Relaxed structures: R-3 CrGeTe3(0001) on P-3m1 SrZn2P2(0001)

1 cell of CrGeTe3(0001) on 3 of SrZn2P2(0001), with [11-20] along [1-100]; the film is strained by +2.5% and +2.5% in the plane and −2.7% along its normal. The learned potential PET-MAD placed the film on the substrate, for up to three pairs of terminations. DFT then relaxed up to 6 Å on each side of the interface, with the rest of the substrate held and the rest of the film rigid, and the same atoms of each slab alone.

The interface (8 Cr, 8 Ge, 24 P, 12 Sr, 24 Te and 24 Zn atoms), relaxed in r2SCAN+rVV10:
100
Lattice="0 7.0461 0 -6.1021 -3.523 0 0 0 67.2" pbc="T T F"
Zn -4.07 -2.347 7.34
Zn -2.036 1.176 7.34
Zn -0.002 4.699 7.34
P -2.037 -1.174 7.687
P -4.071 2.349 7.687
P -0.003 2.349 7.687
Sr -4.07 0.001 9.753
Sr -0.002 0.001 9.753
Sr -2.036 3.524 9.753
P -4.069 -2.349 11.688
P -2.035 1.174 11.688
P -0.001 4.697 11.688
Zn -2.034 -1.174 12.352
Zn -4.068 2.349 12.352
Zn 0 2.349 12.352
Zn -4.068 -2.349 14.195
Zn -2.034 1.174 14.195
Zn 0 4.697 14.195
P -2.034 -1.174 14.862
P -4.068 2.349 14.862
P 0 2.349 14.862
Sr -4.068 0 16.813
Sr 0 0 16.813
Sr -2.034 3.523 16.813
P -4.068 -2.349 18.764
P -2.034 1.174 18.764
P 0 4.697 18.764
Zn -2.034 -1.174 19.431
Zn -4.068 2.349 19.431
Zn 0 2.349 19.431
Zn -4.068 -2.349 21.274
Zn -2.034 1.174 21.274
Zn 0 4.697 21.274
P -2.034 -1.174 21.941
P -4.068 2.349 21.941
P 0 2.349 21.941
Sr -4.068 0 23.892
Sr 0 0 23.892
Sr -2.034 3.523 23.892
P -4.068 -2.349 25.843
P -2.034 1.174 25.843
P 0 4.697 25.843
Zn -2.034 -1.174 26.51
Zn -4.068 2.349 26.51
Zn 0 2.349 26.51
Zn -4.068 -2.349 28.353
Zn -2.034 1.174 28.353
Zn 0 4.697 28.353
P -2.037 -1.174 29.004
P -4.069 2.349 29.004
P -0.002 2.351 29.004
Sr -4.069 0 30.986
Sr -0.001 0 30.975
Sr -2.035 3.523 30.986
P -4.079 -2.355 32.951
P -6.101 1.187 32.951
P -2.022 1.166 32.952
Zn -2.047 -1.181 33.459
Zn -4.059 2.344 33.458
Zn -0.003 2.363 33.458
Te -3.889 2.259 36.281
Te -0.001 2.552 36.281
Te -2.2 5.769 36.282
Ge -6.099 -3.519 36.817
Cr -4.064 0.005 37.933
Cr -2.03 3.526 37.954
Ge -6.098 -3.52 39.198
Te -3.863 -2.215 39.633
Te -6.086 0.938 39.634
Te -2.242 1.287 39.634
Te -0.203 2.209 43.026
Te -4.085 2.603 43.026
Te -1.803 5.769 43.026
Ge -4.064 0.004 43.546
Cr -6.098 -3.519 44.726
Cr -2.03 3.527 44.683
Ge -4.064 0.004 45.863
Te -1.824 1.322 46.383
Te -4.043 4.451 46.383
Te -0.224 4.809 46.383
Te -5.871 -1.277 49.767
Te -2.051 -0.92 49.767
Te -4.271 2.209 49.767
Ge -2.03 3.527 50.287
Cr -6.098 -3.519 51.425
Cr -4.064 0.004 51.467
Ge -2.03 3.527 52.605
Te -4.292 -2.237 53.125
Te -2.01 0.928 53.125
Te -5.892 1.322 53.125
Te -3.837 2.246 56.508
Te -0.017 2.603 56.508
Te -2.237 5.733 56.508
Ge -6.098 -3.519 57.028
Cr -4.064 0.004 58.166
Cr -2.03 3.527 58.209
Ge -6.098 -3.519 59.346
Te -3.858 -2.201 59.866
Te -6.077 0.928 59.866
Te -2.258 1.286 59.866

The strained slab of R-3 CrGeTe3(0001) alone (8 Cr, 8 Ge and 24 Te atoms), relaxed in r2SCAN+rVV10:
40
Lattice="0 7.0461 0 -6.1021 -3.523 0 0 0 38.4" pbc="T T F"
Te -3.869 2.251 7.397
Te -0.006 2.576 7.398
Te -2.22 5.755 7.399
Ge -6.1 -3.518 7.897
Cr -4.065 0.005 9.07
Cr -2.031 3.526 9.094
Ge -6.099 -3.518 10.277
Te -3.879 -2.22 10.763
Te -6.085 0.956 10.763
Te -2.231 1.277 10.765
Te -0.204 2.21 14.15
Te -4.086 2.603 14.15
Te -1.804 5.769 14.15
Ge -4.065 0.004 14.671
Cr -2.031 3.527 15.808
Cr -6.099 -3.519 15.851
Ge -4.065 0.004 16.988
Te -1.825 1.322 17.508
Te -4.044 4.451 17.508
Te -0.224 4.809 17.508
Te -5.872 -1.277 20.892
Te -2.052 -0.92 20.892
Te -4.272 2.21 20.892
Ge -2.031 3.527 21.412
Cr -6.099 -3.519 22.549
Cr -4.065 0.004 22.592
Ge -2.031 3.527 23.73
Te -4.293 -2.237 24.25
Te -2.01 0.928 24.25
Te -5.893 1.322 24.25
Te -3.838 2.246 27.633
Te -0.018 2.603 27.633
Te -2.238 5.733 27.633
Ge -6.099 -3.519 28.153
Cr -4.065 0.004 29.291
Cr -2.031 3.527 29.333
Ge -6.099 -3.519 30.471
Te -3.859 -2.201 30.991
Te -6.078 0.928 30.991
Te -2.258 1.286 30.991
